Relaxed crystal structures

ScTeS (P-1), relaxed in r2SCAN:
{"group": "P-1", "cell": {"a": 4, "b": 5.869, "c": 7.53, "alpha": 65.3, "beta": 78.99, "gamma": 85.86}, "sites": [["Sc", "2i", 0.2143, 0.2522, 0.1695], ["Te", "2i", 0.393, 0.7714, 0.5076], ["S", "2i", 0.2118, 0.7183, 0.0458]]}

ScSbS (P21/m), relaxed in r2SCAN:
{"group": "P2_1/m", "cell": {"a": 5.078, "b": 4.017, "c": 7.67, "beta": 108}, "sites": [["Sc", "2e", 0.1856, 0.25, 0.3544], ["Sb", "2e", 0.1778, 0.25, 0.9616], ["S", "2e", 0.7168, 0.25, 0.4296]]}

ScAsS (P21/m), relaxed in r2SCAN:
{"group": "P2_1/m", "cell": {"a": 5.122, "b": 3.733, "c": 7.345, "beta": 108.33}, "sites": [["Sc", "2e", 0.1871, 0.25, 0.346], ["As", "2e", 0.1403, 0.25, 0.9615], ["S", "2e", 0.7103, 0.25, 0.409]]}

AgScS2 (I41/amd), relaxed in r2SCAN:
{"group": "I4_1/amd", "origin": 1, "cell": {"a": 5.222, "c": 11.557}, "sites": [["Sc", "4a", 0, 0, 0], ["Ag", "4b", 0, 0, 0.5], ["S", "8e", 0, 0, 0.2217]]}

Sc2Ge2SeS4 (P-3m1), relaxed in r2SCAN:
{"group": "P-3m1", "cell": {"a": 3.809, "c": 15.602}, "sites": [["Se", "1a", 0, 0, 0], ["Ge", "2d", "1/3", "2/3", 0.1075], ["S", "2d", "1/3", "2/3", 0.7909], ["Sc", "2c", 0, 0, 0.3181], ["S", "2d", "1/3", "2/3", 0.3923]]}

ScTeS (C2/m), relaxed in r2SCAN:
{"group": "C2/m", "cell": {"a": 16.466, "b": 3.972, "c": 5.157, "beta": 101.92}, "sites": [["Sc", "4i", 0.1898, 1, 0.2048], ["Te", "4i", 0.4399, 1, 0.7732], ["S", "4i", 0.2053, 1, 0.7205]]}

YScTe2S2 (P1), relaxed in r2SCAN:
{"group": "P1", "cell": {"a": 4.135, "b": 5.538, "c": 7.487, "alpha": 69.97, "beta": 78.93, "gamma": 86.9}, "sites": [["Sc", "1a", 0.212, 0.22, 0.165], ["Y", "1a", 0.7743, 0.8211, 0.8365], ["Te", "1a", 0.3794, 0.7692, 0.5133], ["Te", "1a", 0.5973, 0.2618, 0.4703], ["S", "1a", 0.2017, 0.7172, 0.0777], ["S", "1a", 0.7742, 0.2745, 0.9489]]}

YScTe2SeS (P1), relaxed in r2SCAN:
{"group": "P1", "cell": {"a": 4.17, "b": 5.558, "c": 7.563, "alpha": 70.83, "beta": 78.44, "gamma": 87.2}, "sites": [["Sc", "1a", 0.212, 0.2, 0.168], ["Y", "1a", 0.7756, 0.8332, 0.8301], ["Te", "1a", 0.3839, 0.7645, 0.5219], ["Te", "1a", 0.6002, 0.257, 0.4688], ["Se", "1a", 0.1903, 0.7284, 0.0914], ["S", "1a", 0.7718, 0.2832, 0.9497]]}

Y2Sc2Te2Se3S2 (P-1), relaxed in r2SCAN:
{"group": "P-1", "cell": {"a": 3.996, "b": 5.508, "c": 13.091, "alpha": 91.53, "beta": 92.48, "gamma": 89.32}, "sites": [["Y", "2i", 0.4392, 0.9846, 0.1818], ["Sc", "2i", 0.9789, 0.4929, 0.3545], ["Te", "2i", 0.9037, 0.7608, 0.0139], ["Se", "2i", 0.9669, 0.9907, 0.3321], ["Se", "1h", 0.5, 0.5, 0.5], ["S", "2i", 0.4644, 0.4833, 0.2298]]}

Y2Sc2Te2Se3S2 (P-1), relaxed in r2SCANh:
{"group": "P-1", "cell": {"a": 3.989, "b": 5.507, "c": 13.068, "alpha": 91.42, "beta": 92.34, "gamma": 89.34}, "sites": [["Y", "2i", 0.4426, 0.9851, 0.1813], ["Sc", "2i", 0.9804, 0.4925, 0.3543], ["Te", "2i", 0.9059, 0.7615, 0.0135], ["Se", "2i", 0.9686, 0.9907, 0.3315], ["Se", "1h", 0.5, 0.5, 0.5], ["S", "2i", 0.4667, 0.4834, 0.2297]]}

Y2Sc2Te3Se2S2 (P-1), relaxed in r2SCANh:
{"group": "P-1", "cell": {"a": 4.084, "b": 5.496, "c": 13.424, "alpha": 91.41, "beta": 92.59, "gamma": 89.24}, "sites": [["Y", "2i", 0.4373, 0.9824, 0.1762], ["Sc", "2i", 0.977, 0.4911, 0.3423], ["Te", "2i", 0.9037, 0.7627, 0.0139], ["Se", "2i", 0.9646, 0.9894, 0.3194], ["Te", "1h", 0.5, 0.5, 0.5], ["S", "2i", 0.4624, 0.482, 0.2248]]}

Lu2Sc2Te3Se2S2 (P-1), relaxed in r2SCANh:
{"group": "P-1", "cell": {"a": 4.05, "b": 5.431, "c": 13.456, "alpha": 92.01, "beta": 93.53, "gamma": 89.4}, "sites": [["Lu", "2i", 0.415, 0.9763, 0.1784], ["Sc", "2i", 0.9685, 0.4877, 0.342], ["Te", "2i", 0.8831, 0.7714, 0.0203], ["Se", "2i", 0.9507, 0.9853, 0.3183], ["Te", "1h", 0.5, 0.5, 0.5], ["S", "2i", 0.4484, 0.475, 0.2228]]}

Y2Sc2Te3Se2S2 (P-1), relaxed in r2SCAN:
{"group": "P-1", "cell": {"a": 4.087, "b": 5.497, "c": 13.447, "alpha": 91.48, "beta": 92.64, "gamma": 89.26}, "sites": [["Y", "2i", 0.4361, 0.9828, 0.1764], ["Sc", "2i", 0.9764, 0.492, 0.3422], ["Te", "2i", 0.9023, 0.7617, 0.014], ["Se", "2i", 0.9641, 0.9901, 0.3198], ["Te", "1h", 0.5, 0.5, 0.5], ["S", "2i", 0.4616, 0.4826, 0.2248]]}

Y2Sc2Te3Se2S2 (P2/m), relaxed in r2SCAN:
{"group": "P2/m", "cell": {"a": 5.405, "b": 4.102, "c": 14.648, "beta": 95.33}, "sites": [["Te", "2m", 0.8175, 0, 0.0585], ["Sc", "2n", 0.9297, 0.5, 0.2019], ["Se", "2n", 0.4273, 0.5, 0.2104], ["S", "2m", 0.9533, 0, 0.3145], ["Y", "2m", 0.4614, 0, 0.3455], ["Te", "1h", 0.5, 0.5, 0.5]]}
